Relaxed structures: Au(111) on BaO(001) (rock salt structure)

The metal film is strained to fit the substrate, and the learned potential PET-MAD placed it. DFT then relaxed the substrate's upper half and the film's two nearest planes, with the rest of the film rigid.

The strained film alone (60 Au atoms), relaxed in r2SCAN+rVV10:
60
Lattice="3.9016 7.8033 0 -11.7049 3.9016 0 0 0 27.157" pbc="T T F"
Au -0.002 0.085 14.18
Au -4.422 2.171 14.177
Au -1.561 2.431 14.184
Au 1.304 2.694 14.185
Au -8.839 4.253 14.18
Au -5.98 4.512 14.178
Au -3.121 4.771 14.177
Au -0.261 5.031 14.178
Au 2.601 5.293 14.186
Au -7.541 6.854 14.18
Au -4.679 7.112 14.178
Au -1.821 7.372 14.177
Au 1.037 7.632 14.179
Au -6.24 9.453 14.186
Au -3.38 9.714 14.178
Au -2.86 1.439 16.614
Au 0.001 1.693 16.606
Au -7.28 3.521 16.616
Au -4.418 3.781 16.615
Au -1.556 4.039 16.616
Au 1.303 4.301 16.618
Au -8.842 5.861 16.616
Au -5.978 6.121 16.614
Au -3.116 6.381 16.614
Au -0.257 6.642 16.615
Au 2.605 6.902 16.618
Au -7.54 8.46 16.616
Au -4.678 8.722 16.615
Au -1.818 8.983 16.614
Au -6.243 11.063 16.611
Au -1.249 0.681 19.003
Au -5.671 2.762 19.003
Au -2.81 3.022 19.003
Au 0.052 3.282 19.003
Au -10.093 4.843 19.003
Au -7.231 5.103 19.003
Au -4.37 5.363 19.003
Au -1.509 5.623 19.003
Au 1.352 5.883 19.003
Au -8.792 7.444 19.003
Au -5.931 7.704 19.003
Au -3.07 7.964 19.003
Au -0.209 8.224 19.003
Au -7.492 10.045 19.003
Au -4.63 10.305 19.003
Au -4.197 2.068 21.371
Au -1.336 2.328 21.371
Au -11.48 3.889 21.371
Au -8.619 4.149 21.371
Au -5.757 4.409 21.371
Au -2.896 4.669 21.371
Au -0.035 4.929 21.371
Au -10.179 6.49 21.371
Au -7.318 6.75 21.371
Au -4.457 7.01 21.371
Au -1.596 7.271 21.371
Au 1.265 7.531 21.371
Au -8.879 9.091 21.371
Au -6.018 9.351 21.371
Au -3.156 9.611 21.371

The substrate's slab alone (21 Ba and 21 O atoms), relaxed in r2SCAN+rVV10:
42
Lattice="3.9016 7.8033 0 -11.7049 3.9016 0 0 0 27.157" pbc="T T F"
Ba -1.952 1.947 5.5
Ba -9.756 5.848 5.5
Ba -5.854 5.848 5.5
Ba -1.952 5.848 5.5
Ba 1.949 5.848 5.5
Ba -5.854 9.75 5.5
Ba -1.952 9.75 5.5
O -7.83 3.886 5.596
O -3.928 3.886 5.596
O -0.027 3.886 5.596
O -7.83 7.787 5.596
O -3.928 7.787 5.596
O -0.027 7.787 5.596
O 3.875 7.787 5.596
Ba 0 0 8.231
O -5.852 1.951 8.231
O -1.951 1.951 8.231
Ba -7.803 3.902 8.231
Ba -3.902 3.902 8.231
Ba 0 3.902 8.231
O -9.754 5.852 8.231
O -5.853 5.852 8.231
O -1.951 5.852 8.231
O 1.951 5.852 8.231
Ba -7.803 7.803 8.231
Ba -3.902 7.803 8.231
Ba 0 7.803 8.231
O -5.853 9.754 8.231
O -11.682 3.908 10.861
O -7.78 3.908 10.861
O -3.879 3.908 10.861
O 0.023 3.908 10.861
O -7.78 7.81 10.861
O -3.879 7.81 10.861
O 0.023 7.81 10.861
Ba -5.855 1.952 10.954
Ba -1.954 1.952 10.954
Ba -9.757 5.853 10.954
Ba -5.856 5.853 10.954
Ba -1.954 5.853 10.954
Ba 1.948 5.853 10.954
Ba -5.855 9.755 10.954

The strained film alone (60 Au atoms), relaxed in r2SCAN+rVV10:
60
Lattice="3.9016 7.8033 0 -11.7049 3.9016 0 0 0 27.157" pbc="T T F"
Au -4.355 2.108 13.11
Au -1.494 2.369 13.11
Au -11.638 3.929 13.11
Au -8.777 4.189 13.11
Au -5.915 4.449 13.11
Au -3.054 4.71 13.11
Au -0.193 4.97 13.11
Au -10.337 6.53 13.11
Au -7.476 6.79 13.11
Au -4.615 7.051 13.11
Au -1.754 7.311 13.11
Au 1.107 7.571 13.11
Au -9.037 9.132 13.11
Au -6.175 9.392 13.11
Au -3.314 9.652 13.11
Au -2.863 1.417 15.556
Au -0.002 1.677 15.556
Au -7.285 3.498 15.556
Au -4.423 3.758 15.556
Au -1.562 4.018 15.556
Au 1.299 4.278 15.556
Au -8.845 5.839 15.556
Au -5.984 6.099 15.556
Au -3.123 6.359 15.556
Au -0.262 6.619 15.556
Au 2.599 6.88 15.556
Au -7.545 8.44 15.556
Au -4.684 8.7 15.556
Au -1.822 8.96 15.556
Au -6.244 11.041 15.556
Au -1.344 0.706 17.943
Au -5.766 2.787 17.943
Au -2.905 3.047 17.943
Au -0.044 3.307 17.943
Au -10.188 4.868 17.943
Au -7.327 5.128 17.943
Au -4.465 5.388 17.943
Au -1.604 5.648 17.943
Au 1.257 5.908 17.943
Au -8.887 7.469 17.943
Au -6.026 7.729 17.943
Au -3.165 7.989 17.943
Au -0.304 8.249 17.943
Au -7.587 10.07 17.943
Au -4.726 10.33 17.943
Au -4.292 2.093 20.31
Au -1.431 2.353 20.31
Au -11.575 3.914 20.31
Au -8.714 4.174 20.31
Au -5.853 4.434 20.31
Au -2.992 4.694 20.31
Au -0.13 4.954 20.31
Au -10.275 6.515 20.31
Au -7.413 6.775 20.31
Au -4.552 7.035 20.31
Au -1.691 7.295 20.31
Au 1.17 7.555 20.31
Au -8.974 9.116 20.31
Au -6.113 9.376 20.31
Au -3.252 9.636 20.31
